Relaxed surfaces of Ni15ZnGe4 (P4/mmm)

Miller indices refer to the conventional cell with roughly a = 3.6 Å, c = 17.9 Å. A slab's termination, or an adsorbate's site, needn't be the most stable one. Unless it was free, the lattice is the bulk crystal's, which may come from another functional.

A (001) slab (4 Ge, 15 Ni and 1 Zn atoms, net moment 3.1 μB), relaxed in r2SCAN with the first 8 atoms held:
20
Lattice="3.533 0 0 0 3.533 0 0 0 29.9303" pbc="T T F"
Ni 1.766 0 12.325
Ni 0 1.766 12.325
Ni 0 0 14.088
Ge 1.766 1.766 14.096
Ni 1.766 0 15.859
Ni 0 1.766 15.859
Ni 0 0 17.604
Ge 1.766 1.766 17.659
Ni 0 0 7.04
Ge 1.766 1.766 7.067
Ni 1.766 0 8.784
Ni 0 1.766 8.784
Ni 0 0 10.545
Ge 1.766 1.766 10.58
Ni 1.766 0 19.387
Ni 0 1.766 19.387
Ni 0 0 21.19
Zn 1.766 1.766 21.151
Ni 1.766 0 22.888
Ni 0 1.766 22.888

A (001) slab (4 Ge, 15 Ni and 1 Zn atoms, net moment 2.9 μB), relaxed in r2SCAN with the first 8 atoms held:
20
Lattice="3.533 0 0 0 3.533 0 0 0 29.9121" pbc="T T F"
Ni 0 0 12.288
Ge 1.766 1.766 12.296
Ni 1.766 0 14.059
Ni 0 1.766 14.059
Ni 0 0 15.804
Ge 1.766 1.766 15.859
Ni 1.766 0 17.586
Ni 0 1.766 17.586
Ni 1.766 0 7.086
Ni 0 1.766 7.086
Ge 1.766 1.766 8.74
Ni 0 0 8.77
Ni 1.766 0 10.516
Ni 0 1.766 10.516
Zn 1.766 1.766 19.344
Ni 0 0 19.358
Ni 1.766 0 21.117
Ni 0 1.766 21.117
Ge 1.766 1.766 22.765
Ni 0 0 22.884

A (100) slab (12 Ge, 45 Ni and 3 Zn atoms, net moment 9.5 μB), relaxed in r2SCAN with the first 20 atoms held:
60
Lattice="3.533 0 0 0 17.6771 0 0 0 22.8125" pbc="T T F"
Ni 0 0 10.523
Ni 1.766 1.777 10.523
Ni 0 3.559 10.523
Ni 1.766 5.304 10.523
Ni 0 7.075 10.523
Ni 1.766 8.839 10.523
Ni 0 10.602 10.523
Ni 1.766 12.373 10.523
Ni 0 14.118 10.523
Ni 1.766 15.9 10.523
Zn 1.766 0 12.289
Ni 0 1.777 12.289
Ge 1.766 3.504 12.289
Ni 0 5.304 12.289
Ge 1.766 7.067 12.289
Ni 0 8.839 12.289
Ge 1.766 10.61 12.289
Ni 0 12.373 12.289
Ge 1.766 14.173 12.289
Ni 0 15.9 12.289
Ni 0 0 7.05
Ni 1.766 1.742 7.052
Ni 0 3.527 7.083
Ni 1.766 5.281 7.105
Ni 0 7.064 7.099
Ni 1.766 8.839 7.1
Ni 0 10.613 7.099
Ni 1.766 12.396 7.105
Ni 0 14.15 7.083
Ni 1.766 15.935 7.052
Ni 0 1.753 8.748
Ge 1.766 7.062 8.744
Ge 1.766 10.615 8.744
Ni 0 15.925 8.748
Zn 1.766 0 8.788
Ge 1.766 3.496 8.75
Ni 0 5.291 8.778
Ni 0 8.839 8.778
Ni 0 12.386 8.778
Ge 1.766 14.181 8.75
Ni 0 3.57 14.041
Ni 0 14.107 14.041
Ni 0 0 14.08
Ni 1.766 1.765 14.055
Ni 1.766 5.308 14.064
Ni 0 7.074 14.07
Ni 1.766 8.839 14.067
Ni 0 10.603 14.07
Ni 1.766 12.369 14.064
Ni 1.766 15.912 14.055
Zn 1.766 0 15.834
Ni 0 1.848 15.774
Ge 1.766 3.491 15.757
Ni 0 5.302 15.812
Ge 1.766 7.061 15.768
Ni 0 8.839 15.818
Ge 1.766 10.617 15.768
Ni 0 12.376 15.812
Ge 1.766 14.186 15.757
Ni 0 15.83 15.774

A (101) slab (12 Ge, 45 Ni and 3 Zn atoms, net moment 10.3 μB), relaxed in r2SCAN with the first 24 atoms held:
60
Lattice="3.533 0 0 0 18.0267 0 0 0 24.0314" pbc="T T F"
Ni 0 2.798 10.112
Ni 0 11.787 10.108
Ni 1.766 4.509 10.454
Ge 1.766 13.552 10.46
Ni 0 6.246 10.802
Ni 0 15.246 10.799
Ni 1.766 7.975 11.147
Zn 1.766 16.988 11.147
Ni 0 0.704 11.495
Ni 0 9.704 11.493
Ge 1.766 2.397 11.834
Ni 1.766 11.441 11.84
Ni 0 4.163 12.187
Ni 0 13.152 12.182
Ge 1.766 5.891 12.532
Ni 1.766 14.899 12.531
Ni 0 7.629 12.879
Ni 0 16.642 12.879
Ni 1.766 0.358 13.228
Ge 1.766 9.366 13.227
Ni 0 2.105 13.577
Ni 0 11.094 13.572
Ni 1.766 3.816 13.919
Ge 1.766 12.86 13.925
Ge 1.766 14.228 7.14
Ni 1.766 5.153 7.152
Ni 0 15.87 7.431
Ni 0 6.898 7.497
Zn 1.766 17.671 7.685
Ni 1.766 8.624 7.806
Ni 0 1.41 8.11
Ni 0 10.369 8.112
Ge 1.766 3.058 8.326
Ni 1.766 12.148 8.391
Ni 0 4.756 8.7
Ni 0 13.801 8.703
Ge 1.766 6.566 9.081
Ni 1.766 15.599 9.106
Ni 0 17.337 9.419
Ni 0 8.336 9.45
Ge 1.766 10.085 9.742
Ni 1.766 1.049 9.766
Ni 0 5.567 14.264
Ni 0 14.54 14.285
Ni 1.766 7.284 14.62
Zn 1.766 16.271 14.566
Ni 0 9.005 14.902
Ni 0 17.995 14.924
Ni 1.766 10.782 15.293
Ge 1.766 1.779 15.351
Ni 0 12.467 15.64
Ni 0 3.562 15.674
Ge 1.766 5.217 15.958
Ni 1.766 14.213 15.952
Ni 0 6.977 16.316
Ni 0 15.939 16.271
Ge 1.766 8.722 16.646
Ni 1.766 17.637 16.574
Ni 0 1.302 16.842
Ni 0 10.292 16.876

A (103) slab (16 Ge, 60 Ni and 4 Zn atoms, net moment 15.5 μB), relaxed in r2SCAN with the first 34 atoms held:
80
Lattice="3.533 0 0 0 20.6111 0 0 0 27.3009" pbc="T T F"
Ni 1.766 6.978 11.236
Ge 1.766 17.257 11.221
Ni 0 0.618 11.542
Ni 0 10.912 11.535
Ge 1.766 4.558 11.845
Ni 1.766 14.868 11.848
Ni 0 8.475 12.134
Ni 0 18.801 12.146
Ni 1.766 2.13 12.449
Zn 1.766 12.436 12.449
Ni 0 6.07 12.751
Ni 0 16.396 12.764
Ni 1.766 10.003 13.05
Ge 1.766 20.313 13.053
Ni 0 3.642 13.356
Ni 0 13.96 13.363
Ge 1.766 7.614 13.677
Ni 1.766 17.893 13.661
Ni 0 1.222 13.964
Ni 0 11.527 13.964
Ni 1.766 5.161 14.266
Ge 1.766 15.441 14.251
Ni 0 9.095 14.565
Ni 0 19.412 14.572
Ge 1.766 2.741 14.875
Ni 1.766 13.051 14.878
Ni 0 6.658 15.164
Ni 0 16.985 15.176
Ni 1.766 0.313 15.479
Zn 1.766 10.619 15.479
Ni 0 4.253 15.781
Ni 0 14.58 15.794
Ni 1.766 8.186 16.08
Ge 1.766 18.497 16.083
Ni 1.766 13.51 7.166
Ge 1.766 11.174 7.69
Ni 0 15.091 8.015
Ni 1.766 8.774 8.299
Ni 0 12.679 8.524
Ni 0 2.446 8.68
Ge 1.766 6.381 8.876
Ni 1.766 16.621 8.872
Ni 0 10.267 9.066
Ni 0 20.606 9.226
Ni 1.766 3.991 9.443
Zn 1.766 14.21 9.476
Ni 0 7.849 9.685
Ni 0 18.173 9.735
Ge 1.766 1.493 9.953
Ni 1.766 11.786 10.054
Ni 0 5.457 10.282
Ni 0 15.762 10.331
Ni 1.766 19.678 10.603
Ge 1.766 9.414 10.662
Ni 0 3.051 10.955
Ni 0 13.322 10.956
Ni 0 1.811 16.372
Ni 0 12.149 16.387
Ni 1.766 16.078 16.708
Ge 1.766 5.821 16.815
Ni 0 9.706 16.991
Ni 0 20.029 16.966
Ge 1.766 13.661 17.249
Ni 1.766 3.33 17.292
Ni 0 17.6 17.543
Ni 0 7.295 17.573
Ni 1.766 11.256 17.85
Ge 1.766 0.935 18.03
Ni 0 4.807 18.085
Ni 0 15.258 18.29
Zn 1.766 8.828 18.512
Ni 1.766 19.09 18.488
Ni 0 2.397 18.695
Ni 0 12.829 18.815
Ge 1.766 16.662 19.174
Ni 0 10.448 19.345
Ni 0 20.55 19.299
Ni 1.766 14.256 19.611
Ni 0 18.116 19.828
Ge 1.766 11.891 20.139

A (102) slab (16 Ge, 60 Ni and 4 Zn atoms, net moment 14 μB), relaxed in r2SCAN with the first 32 atoms held:
80
Lattice="3.533 0 0 0 19.037 0 0 0 27.4336" pbc="T T F"
Ni 0 1.647 11.259
Ge 1.766 11.194 11.27
Ni 0 7.222 11.585
Ni 1.766 16.753 11.59
Ge 1.766 3.284 11.913
Ni 0 12.797 11.911
Ni 1.766 8.866 12.242
Ni 0 18.408 12.251
Ni 0 4.929 12.571
Zn 1.766 14.447 12.571
Ni 1.766 0.991 12.899
Ni 0 10.487 12.89
Ge 1.766 6.574 13.228
Ni 0 16.097 13.23
Ni 0 2.636 13.556
Ni 1.766 12.142 13.551
Ni 0 8.211 13.882
Ge 1.766 17.701 13.871
Ni 1.766 4.273 14.211
Ni 0 13.792 14.211
Ni 0 0.335 14.539
Ge 1.766 9.882 14.551
Ni 0 5.91 14.865
Ni 1.766 15.442 14.87
Ge 1.766 1.972 15.194
Ni 0 11.486 15.192
Ni 1.766 7.555 15.523
Ni 0 17.096 15.532
Ni 0 3.617 15.851
Zn 1.766 13.136 15.851
Ni 0 9.175 16.17
Ni 1.766 18.717 16.18
Ni 0 5.267 7.177
Ni 1.766 14.696 7.17
Ni 1.766 6.829 7.802
Ni 0 16.375 7.772
Ge 1.766 12.469 8.043
Ni 0 2.921 8.089
Ni 0 8.48 8.396
Ni 1.766 18.007 8.369
Ge 1.766 4.494 8.555
Ni 0 14.074 8.641
Ni 0 0.628 8.976
Ni 1.766 10.199 8.965
Ni 0 6.218 9.336
Zn 1.766 15.728 9.353
Ni 0 11.791 9.549
Ni 1.766 2.256 9.6
Ge 1.766 7.933 9.946
Ni 0 17.392 9.955
Ni 0 3.934 10.281
Ni 1.766 13.43 10.3
Ni 0 9.556 10.606
Ge 1.766 19.03 10.571
Ni 1.766 5.575 10.904
Ni 0 15.085 10.955
Ge 1.766 5.263 16.47
Ni 0 14.784 16.506
Ni 1.766 10.828 16.842
Ni 0 1.325 16.86
Ni 0 6.913 17.124
Ge 1.766 16.406 17.112
Ni 1.766 2.942 17.501
Ni 0 12.468 17.495
Ge 1.766 8.621 17.948
Ni 0 18.131 17.866
Ni 0 4.604 18.051
Ni 1.766 14.134 18.095
Ge 1.766 0.652 18.502
Ni 0 10.182 18.461
Ni 1.766 6.231 18.742
Ni 0 15.846 18.798
Ni 0 2.375 19.119
Zn 1.766 11.848 19.141
Ni 0 7.78 19.332
Ni 1.766 17.402 19.338
Ge 1.766 3.978 19.741
Ni 0 13.583 19.703
Ni 0 5.458 20.237
Ge 1.766 15.141 20.248
